Computed properties of Sc2CuAgSn2S6 (Cm)

Sc2CuAgSn2S6 was derived from ScCuSnS3 (Cmc21; itself a constructed crystal) by replacing 50% of the Cu by Ag in an ordered pattern.

We optimised the atoms and lattice with plane-wave HSE06 in our DFT code, keeping the symmetry. For comparison we relaxed it with r2SCAN (our DFT code) and r2SCAN+rVV10 (our DFT code).

Computing times, on virtual CPUs of a shared Intel Xeon server
Method | k-points | One run
HSE06 (our DFT code) | 4×4×2 | 2.1 min on 2 CPUs
r2SCAN (our DFT code) | 7×7×3 | 2.5 min on 2 CPUs
r2SCAN+rVV10 (our DFT code) | 7×7×3 | 1.9 min on 1 CPU
TASK (GPAW) | 7×7×3 | not given
LC-ωPBE (our DFT code) | 4×4×2 | 2.8 min on 2 CPUs
One run is the wall time to compute the 12-atom cell from scratch, at fixed geometry with those k-points, plus any analysis of its bands, orbitals and charges, which differs between methods. Semilocal runs correct the energies, forces and stresses of HSE06 (our DFT code) and LC-ωPBE (our DFT code) for a coarse k-mesh, and a single run's time leaves them out.

An atom moved by 1.3 Å as the cell relaxed, so its bonds may not be those that it was built with. The formation energy's elemental references include the S8 molecule. The HSE06 k-mesh is coarse, which can put its gap about 0.05 eV off.

data_Sc2CuAgSn2S6
_symmetry_space_group_name_H-M 'Cm'
_symmetry_Int_Tables_number 8
_cell_length_a 13.71
_cell_length_b 3.785
_cell_length_c 10.183
_cell_angle_alpha 90
_cell_angle_beta 91.96
_cell_angle_gamma 90
loop_
_atom_site_label
_atom_site_fract_x
_atom_site_fract_y
_atom_site_fract_z
S1 0.0953 0 0.7783
S2 0.8815 0 0.2792
S3 0.1334 0 0.239
S4 0.8432 0 0.6846
S5 0.4416 0 0.9937
S6 0.5417 0 0.5033
Sc1 0.4699 0 0.733
Sc2 0.5108 0 0.2468
Ag1 0.1457 0 0.0058
Cu1 0.9307 0 0.4983
Sn1 0.1899 0 0.5588
Sn2 0.8164 0 0.0435

Method | Band gap (eV) | Formation energy (eV/atom) | Volume per atom (Å³) | Harmonic-mean electron mass (m_e)
HSE06 | 1.59 | −1.080 | 22.00 | n/a
r2SCAN | 1.03 | −1.115 | 21.66 | 0.485
r2SCAN+rVV10 | 0.89 | −1.169 | 21.10 | 0.447

In HSE06 the gap is indirect. LC-ωPBE typically makes a semiconductor's gap 4.5 eV too wide. The hybrid LC-ωPBE in our DFT code disagrees on the band gap, giving 5.84 eV. The machine-learned potential SevenNet-0+D3(BJ) has no result, as it relaxes the crystal to another structure.

At 0 K, HSE06 finds no imaginary vibration at the zone centre.